Relaxed structures: P42/mnm RuO2(100) on R-3 Ba2BiSbO6(10-14)

4 cells of RuO2(100) on 1 of Ba2BiSbO6(10-14), with [001] along [1-210]; the film is strained by −2.5% and −4.4% in the plane and +4.5% along its normal. The learned potential PET-MAD placed the film on the substrate, for up to three pairs of terminations. DFT then relaxed up to 6 Å on each side of the interface, with the rest of the substrate held and the rest of the film rigid, and the same atoms of each slab alone.

The interface (12 Ba, 6 Bi, 84 O, 24 Ru and 6 Sb atoms), relaxed in r2SCAN+rVV10:
132
Lattice="6.0659 0 0 0 8.5422 0 0 0 46.08" pbc="T T F"
O 0.736 4.128 7.124
O 4.372 8.415 7.147
Bi 2.575 4.116 7.991
Ba 5.756 1.985 8.116
Ba 5.702 6.211 8.153
O 2.7 1.833 8.368
O 2.851 6.399 8.397
Sb 2.926 8.392 8.374
O 1.05 8.336 8.947
O 4.803 3.992 9.667
O 1.66 4.204 9.971
O 3.954 8.436 10.033
O 0.227 2.135 11.234
Ba 2.998 2.089 11.211
Sb 6.058 4.117 11.154
Ba 3.03 6.146 11.217
O 5.865 6.109 11.162
Bi 6.021 8.407 11.193
O 4.528 3.924 12.44
O 1.783 8.226 12.643
O 1.25 4.332 12.726
O 4.571 0.093 12.928
O 2.745 1.868 14.167
Ba 0 2.033 14.178
Bi 3.033 4.162 14.188
Ba 0 6.291 14.197
O 3.321 6.456 14.208
Sb 3.033 8.433 14.188
O 1.495 8.231 15.447
O 4.816 3.991 15.65
O 4.283 0.098 15.733
O 1.538 4.4 15.935
Ba 3.033 2.056 17.204
O 0.288 2.221 17.215
Sb 0 4.198 17.195
O 5.778 6.175 17.174
Ba 3.033 6.34 17.186
Bi 0 8.469 17.195
O 4.528 3.996 18.454
O 1.25 4.405 18.74
O 1.783 8.299 18.657
O 4.571 0.165 18.942
O 2.776 1.943 20.134
Ba 0.026 2.03 20.166
Bi 3.069 4.224 20.172
Ba 6.065 6.444 20.203
O 3.254 6.523 20.172
Sb 3.045 8.51 20.207
O 1.454 8.363 21.512
O 4.93 4.035 21.573
O 4.319 0.121 21.695
O 1.871 4.399 22.244
O 0.485 2.243 22.84
O 5.919 6.191 22.869
Ba 3.211 2.114 23.118
Sb 0.122 4.245 23.09
Ba 3.263 6.435 23.119
Bi 0.283 0.055 23.363
O 2.131 8.287 24.413
O 4.884 3.769 24.481
O 0.821 5.182 25.132
O 0.571 1.419 25.508
O 3.725 1.403 25.536
O 3.699 5.79 25.56
Ru 5.19 4.714 26.183
Ru 2.139 0.55 26.253
Ru 2.205 4.877 26.416
Ru 5.18 0.667 26.508
O 0.613 3.84 27.101
O 3.65 3.857 27.139
O 0.633 8.099 27.081
O 3.654 8.139 27.118
O 5.204 5.96 27.745
O 2.147 1.701 27.812
O 5.18 1.783 27.941
O 2.158 6.026 27.853
Ru 0.611 6.904 28.644
Ru 3.708 6.917 28.631
Ru 0.662 2.689 28.677
Ru 3.629 2.66 28.699
O 2.147 3.601 29.547
O 5.183 3.566 29.539
O 2.163 7.814 29.515
O 5.194 7.843 29.524
O 0.65 1.431 30.137
O 0.633 5.699 30.134
O 3.683 5.699 30.127
O 3.663 1.419 30.151
Ru 2.153 0.534 31.001
Ru 5.193 0.554 31.011
Ru 2.157 4.843 31.018
Ru 5.189 4.825 31.011
O 0.641 3.983 31.944
O 3.674 3.983 31.944
O 0.641 8.255 31.944
O 3.674 8.255 31.944
O 2.156 1.852 32.402
O 5.189 1.852 32.402
O 2.156 6.123 32.402
O 5.189 6.123 32.402
Ru 0.639 2.654 33.342
Ru 3.672 2.654 33.342
Ru 0.639 6.925 33.342
Ru 3.672 6.925 33.342
O 2.156 3.51 34.227
O 5.189 3.51 34.227
O 2.156 7.782 34.227
O 5.189 7.782 34.227
O 0.641 1.375 34.797
O 3.675 1.375 34.797
O 0.641 5.646 34.797
O 3.675 5.646 34.797
Ru 2.158 0.497 35.689
Ru 5.191 0.497 35.689
Ru 2.158 4.769 35.689
Ru 5.191 4.769 35.689
O 0.641 3.878 36.557
O 3.674 3.878 36.557
O 0.641 8.149 36.557
O 3.674 8.149 36.557
O 2.157 1.729 37.184
O 5.19 1.729 37.184
O 2.157 6 37.184
O 5.19 6 37.184
Ru 0.64 2.708 38.03
Ru 3.673 2.708 38.03
Ru 0.64 6.979 38.03
Ru 3.673 6.979 38.03
O 2.154 3.314 38.967
O 5.186 3.314 38.967
O 2.154 7.585 38.967
O 5.186 7.585 38.967

The strained slab of P42/mnm RuO2(100) alone (48 O and 24 Ru atoms), relaxed in r2SCAN+rVV10:
72
Lattice="6.0659 0 0 0 8.5422 0 0 0 26.88" pbc="T T F"
O 0.648 1.151 6.615
O 3.681 1.151 6.614
O 0.648 5.422 6.615
O 3.681 5.422 6.614
Ru 2.165 0.595 7.586
Ru 5.198 0.595 7.586
Ru 2.165 4.866 7.586
Ru 5.197 4.866 7.586
O 0.648 3.878 8.425
O 3.681 3.877 8.425
O 0.648 8.149 8.425
O 3.681 8.149 8.425
O 2.165 1.756 9.064
O 5.198 1.756 9.064
O 2.165 6.027 9.064
O 5.197 6.027 9.064
Ru 0.648 2.651 9.929
Ru 3.681 2.651 9.93
Ru 0.648 6.922 9.929
Ru 3.681 6.922 9.93
O 2.165 3.547 10.806
O 5.198 3.547 10.806
O 2.165 7.819 10.806
O 5.198 7.819 10.806
O 0.648 1.412 11.391
O 3.681 1.412 11.391
O 0.648 5.683 11.391
O 3.681 5.683 11.391
Ru 2.165 0.55 12.279
Ru 5.198 0.55 12.279
Ru 2.165 4.822 12.279
Ru 5.198 4.822 12.279
O 0.648 3.979 13.208
O 3.681 3.979 13.208
O 0.648 8.25 13.208
O 3.681 8.25 13.208
O 2.164 1.847 13.666
O 5.197 1.847 13.666
O 2.164 6.118 13.666
O 5.197 6.118 13.666
Ru 0.647 2.649 14.606
Ru 3.68 2.649 14.606
Ru 0.647 6.92 14.606
Ru 3.68 6.92 14.606
O 2.164 3.506 15.491
O 5.197 3.506 15.491
O 2.164 7.777 15.491
O 5.197 7.777 15.491
O 0.649 1.37 16.062
O 3.682 1.37 16.062
O 0.649 5.641 16.062
O 3.682 5.641 16.062
Ru 2.165 0.493 16.953
Ru 5.198 0.493 16.953
Ru 2.165 4.764 16.953
Ru 5.198 4.764 16.953
O 0.648 3.873 17.822
O 3.681 3.873 17.822
O 0.648 8.144 17.822
O 3.681 8.144 17.822
O 2.164 1.724 18.448
O 5.197 1.724 18.448
O 2.164 5.996 18.448
O 5.197 5.996 18.448
Ru 0.647 2.703 19.294
Ru 3.68 2.703 19.294
Ru 0.647 6.974 19.294
Ru 3.68 6.974 19.294
O 2.161 3.309 20.231
O 5.194 3.309 20.231
O 2.161 7.58 20.231
O 5.194 7.58 20.231

The interface (12 Ba, 6 Bi, 84 O, 24 Ru and 6 Sb atoms), relaxed in r2SCAN+rVV10:
132
Lattice="6.0659 0 0 0 8.5422 0 0 0 46.08" pbc="T T F"
O 5.396 4.119 7.065
O 1.695 8.339 7.109
Bi 3.547 4.129 7.908
Ba 0.396 2.036 8.148
Ba 0.324 6.267 8.15
O 3.193 1.845 8.339
O 3.432 6.407 8.331
Sb 3.156 8.389 8.324
O 5.016 8.485 8.941
O 4.513 4.008 9.826
O 1.39 4.275 9.833
O 2.099 8.314 9.96
Ba 3.041 2.074 11.179
O 0.227 2.156 11.198
Sb 6.047 4.146 11.176
Ba 3.047 6.1 11.18
O 5.822 6.135 11.218
Bi 0.089 8.407 11.208
O 4.528 3.924 12.461
O 1.25 4.332 12.746
O 1.783 8.226 12.663
O 4.571 0.093 12.949
O 2.745 1.868 14.188
Ba 0 2.033 14.199
Bi 3.033 4.162 14.208
Ba 0 6.291 14.218
O 3.321 6.456 14.229
Sb 3.033 8.433 14.208
O 1.495 8.231 15.468
O 4.816 3.991 15.67
O 4.283 0.098 15.753
O 1.538 4.4 15.956
Ba 3.033 2.056 17.225
O 0.288 2.221 17.236
Sb 0 4.198 17.215
O 5.778 6.175 17.195
Ba 3.033 6.34 17.206
Bi 0 8.469 17.215
O 4.528 3.996 18.475
O 1.783 8.299 18.677
O 1.25 4.405 18.76
O 4.571 0.165 18.963
O 2.79 1.931 20.181
Bi 2.949 4.231 20.201
O 3.293 6.508 20.185
Ba 6.052 6.486 20.214
Sb 3.044 8.491 20.223
Ba 6.043 2.055 20.259
O 1.611 8.331 21.554
O 4.475 0.127 21.697
O 1.17 4.469 21.674
O 4.2 4.067 22.278
O 0.15 2.293 22.924
O 5.555 6.239 22.883
Ba 2.829 6.376 23.133
Ba 2.791 2.035 23.151
Sb 5.934 4.238 23.152
Bi 5.745 8.421 23.444
O 3.919 0.21 24.503
O 1.149 4.731 24.557
O 5.226 3.29 25.187
O 2.345 2.689 25.599
O 2.317 7.079 25.576
O 5.469 7.055 25.558
Ru 0.854 3.758 26.239
Ru 3.902 7.916 26.32
Ru 3.838 3.589 26.469
Ru 0.865 7.798 26.561
O 5.412 0.36 27.145
O 2.386 0.326 27.182
O 2.394 4.608 27.197
O 5.428 4.625 27.159
O 0.838 2.506 27.798
O 3.885 2.44 27.907
O 3.894 6.759 27.869
O 0.862 6.68 27.995
Ru 2.334 1.552 28.688
Ru 5.431 1.564 28.702
Ru 5.38 5.775 28.735
Ru 2.411 5.804 28.757
O 0.848 0.626 29.583
O 3.878 0.654 29.573
O 0.858 4.899 29.597
O 3.895 4.866 29.606
O 2.358 2.768 30.185
O 5.407 2.768 30.192
O 2.377 7.048 30.207
O 5.391 7.036 30.194
Ru 0.853 3.641 31.07
Ru 3.884 3.624 31.077
Ru 0.848 7.912 31.068
Ru 3.888 7.933 31.059
O 2.367 0.212 32.002
O 5.4 0.212 32.002
O 2.367 4.483 32.002
O 5.4 4.483 32.002
O 0.85 2.344 32.46
O 3.883 2.344 32.46
O 0.85 6.615 32.46
O 3.883 6.615 32.46
Ru 2.366 1.542 33.4
Ru 5.399 1.542 33.4
Ru 2.366 5.813 33.4
Ru 5.399 5.813 33.4
O 0.85 0.685 34.285
O 3.883 0.685 34.285
O 0.85 4.956 34.285
O 3.883 4.956 34.285
O 2.368 2.821 34.855
O 5.401 2.821 34.855
O 2.368 7.092 34.855
O 5.401 7.092 34.855
Ru 0.851 3.698 35.747
Ru 3.884 3.698 35.747
Ru 0.851 7.969 35.747
Ru 3.884 7.969 35.747
O 2.367 0.318 36.615
O 5.4 0.318 36.615
O 2.367 4.589 36.615
O 5.4 4.589 36.615
O 0.851 2.466 37.242
O 3.884 2.466 37.242
O 0.851 6.737 37.242
O 3.884 6.737 37.242
Ru 2.366 1.488 38.088
Ru 5.399 1.488 38.088
Ru 2.366 5.759 38.088
Ru 5.399 5.759 38.088
O 0.847 0.882 39.025
O 3.88 0.882 39.025
O 0.847 5.153 39.025
O 3.88 5.153 39.025
